Relaxed surfaces of ThSO (P213)

Miller indices refer to the conventional cell with roughly a = 6.2 Å. A slab's termination, or an adsorbate's site, needn't be the most stable one. Unless it was free, the lattice is the bulk crystal's, which may come from another functional.

A (111) slab (12 O, 12 S and 12 Th atoms), relaxed in r2SCAN+rVV10 with the first 12 atoms held:
36
Lattice="8.8097 0 0 4.4048 7.6294 0 0 0 25.2537" pbc="T T F"
S 9.54 2.121 11.407
S 5.877 5.936 11.407
S 11.012 7.201 11.407
Th 7.183 3.482 12.369
Th 11.012 4.48 12.369
Th 8.234 7.297 12.369
O 8.81 5.086 12.47
S 4.405 2.543 12.599
Th 0 0 13.309
O 2.202 0.298 13.847
O 7.451 1.758 13.847
O 3.561 5.573 13.847
S 6.066 0.926 7.823
S 2.173 1.913 7.823
S 4.975 4.791 7.823
S 8.81 5.086 8.715
Th 8.311 2.227 8.846
Th 11.536 6.084 8.846
Th 6.582 6.948 8.846
O 0 0 9
Th 4.405 2.543 9.593
O 3.573 0.444 10.244
O 6.638 2.872 10.244
O 3.003 4.313 10.244
S 10.275 3.331 14.96
S 6.557 4.696 14.96
S 9.598 7.233 14.96
Th 2.822 0.836 15.972
Th 6.674 2.026 15.972
Th 3.718 4.767 15.972
S 0 0 16.208
O 4.405 2.543 16.373
Th 8.81 5.086 16.85
O 7.775 3.202 17.368
O 10.959 5.133 17.368
O 7.695 6.924 17.368

A (110) slab (12 O, 12 S and 12 Th atoms), relaxed in r2SCAN+rVV10:
36
Lattice="6.2294 0 0 0 8.8097 0 0 0 28.0926" pbc="T T F"
S 5.257 6.75 7.875
S 4.265 2.798 8.463
O 2.068 5.678 8.702
Th 5.771 0.532 8.767
Th 0.378 4.463 9.106
O 1.053 2.148 9.218
O 4.015 0.001 9.915
Th 3.475 6.517 10.08
Th 2.713 1.694 10.74
O 5.263 5.208 10.74
S 1.042 8.121 10.768
S 2.04 4.375 11.506
S 5.212 2.185 12.18
O 2.164 1.359 12.946
S 4.158 7.323 12.929
Th 5.818 4.986 12.951
Th 0.408 0.004 13.534
O 0.963 6.62 13.79
O 4.078 4.392 14.303
Th 3.523 2.199 14.559
O 5.279 0.844 15.147
Th 2.704 6.026 15.142
S 1.044 3.689 15.163
S 2.098 0.017 15.912
S 5.155 6.637 16.587
S 4.157 2.891 17.325
Th 5.828 0.509 17.352
O 2.148 5.804 17.353
Th 0.36 4.495 18.013
O 0.9 2.201 18.178
O 4.168 0.054 18.874
Th 3.492 6.55 18.987
Th 2.657 1.67 19.326
O 5.183 5.334 19.391
S 1.15 8.214 19.63
S 2.142 4.263 20.217

A (221) slab (20 O, 20 S and 20 Th atoms), relaxed in r2SCAN+rVV10 with the first 24 atoms held:
60
Lattice="8.8097 0 0 4.4048 13.2145 0 0 0 26.7174" pbc="T T F"
O 8.81 7.794 11.485
Th 11.012 7.183 11.553
Th 4.405 10.47 11.6
O 11.855 12.308 11.64
Th 7.183 6.223 11.824
S 6.607 2.199 11.963
O 6.607 10.903 12.037
S 1.472 0.981 12.307
S 4.405 5.382 12.302
O 3.561 8.638 12.678
Th 3.829 2.553 12.863
S 9.54 10.525 13.345
O 4.405 0.453 13.562
Th 11.012 13.056 13.63
Th 8.81 3.128 13.677
O 7.451 4.967 13.716
Th 7.183 12.097 13.901
S 6.607 8.072 14.039
O 2.202 3.561 14.114
S 10.282 6.855 14.384
S 4.405 11.255 14.378
O 7.966 1.296 14.755
Th 3.829 8.426 14.939
S 5.135 3.184 15.422
S 2.031 3.396 7.915
S 5.993 2.421 8.166
Th 8.211 3.802 8.939
S 4.977 12.061 9.146
Th 4.259 4.549 9.539
Th 2.149 1.157 9.588
O 8.737 1.81 9.606
O 2.992 6.191 9.732
Th 7.063 0.241 9.782
O 6.633 5.084 9.845
S 10.933 9.59 9.998
S 8.751 12.639 9.999
S 6.002 8.387 10.272
O 3.52 2.692 10.621
Th 8.269 9.897 10.86
S 9.49 4.608 11.29
Th 6.647 5.76 15.689
O 4.385 6.357 15.842
O 7.41 10.889 15.813
Th 8.707 8.96 15.868
Th 2.783 4.69 15.999
S 2.122 0.783 16.056
O 10.994 9.42 16.182
S 10.234 12.747 16.382
S 8.798 3.935 16.457
O 7.888 7.155 16.698
Th 8.083 1.22 17.027
S 5.008 9.261 17.591
Th 4.323 1.708 17.825
O 3.228 3.612 17.8
Th 11.55 10.748 17.811
Th 6.648 11.706 17.777
O 4.302 12.401 17.986
O 6.488 1.87 18.288
S 8.948 10.039 18.524
O 3.269 0.056 18.822

A (201) slab (16 O, 16 S and 16 Th atoms), relaxed in r2SCAN+rVV10:
48
Lattice="6.2294 0 0 0 13.9293 0 0 0 26.2301" pbc="T T F"
S 1.798 6.065 7.997
O 1.907 12.399 8.04
O 3.621 1.725 8.06
S 4.442 9.423 8.553
Th 2.664 3.524 8.696
Th 0.403 11.183 8.977
Th 3.243 13.778 9.103
S 0.905 1.439 9.418
Th 6.044 7.278 9.45
O 1.166 9.138 9.631
S 5.143 4.517 9.726
O 5.212 12.67 9.895
O 2.172 4.049 10.802
O 4.268 7.278 10.936
Th 2.94 9.1 11.055
S 2.066 11.979 11.105
S 4.092 1.435 11.535
Th 0.418 2.946 11.749
S 1.172 6.925 11.911
Th 3.62 5.347 12.004
Th 5.808 13.153 12.119
S 5.306 10.258 12.233
O 0.96 0.945 12.655
O 5.386 4.367 13.003
O 2.272 9.562 13.227
O 4.075 12.985 13.575
S 2.191 3.672 13.997
Th 2.693 0.776 14.111
Th 0.505 8.582 14.226
S 4.287 7.005 14.319
Th 3.532 10.983 14.481
S 0.977 12.494 14.695
S 5.181 1.95 15.125
Th 6.055 4.829 15.175
O 1.154 6.651 15.295
O 5.287 9.88 15.428
O 2.097 1.259 16.335
S 2.028 9.412 16.504
O 4.281 4.791 16.599
Th 2.929 6.652 16.78
S 4.02 12.49 16.812
Th 0.129 0.152 17.127
Th 3.518 2.746 17.253
Th 5.779 10.406 17.534
S 1.327 4.507 17.677
O 5.022 1.531 18.19
S 4.913 7.864 18.233
O 0.506 12.204 18.17
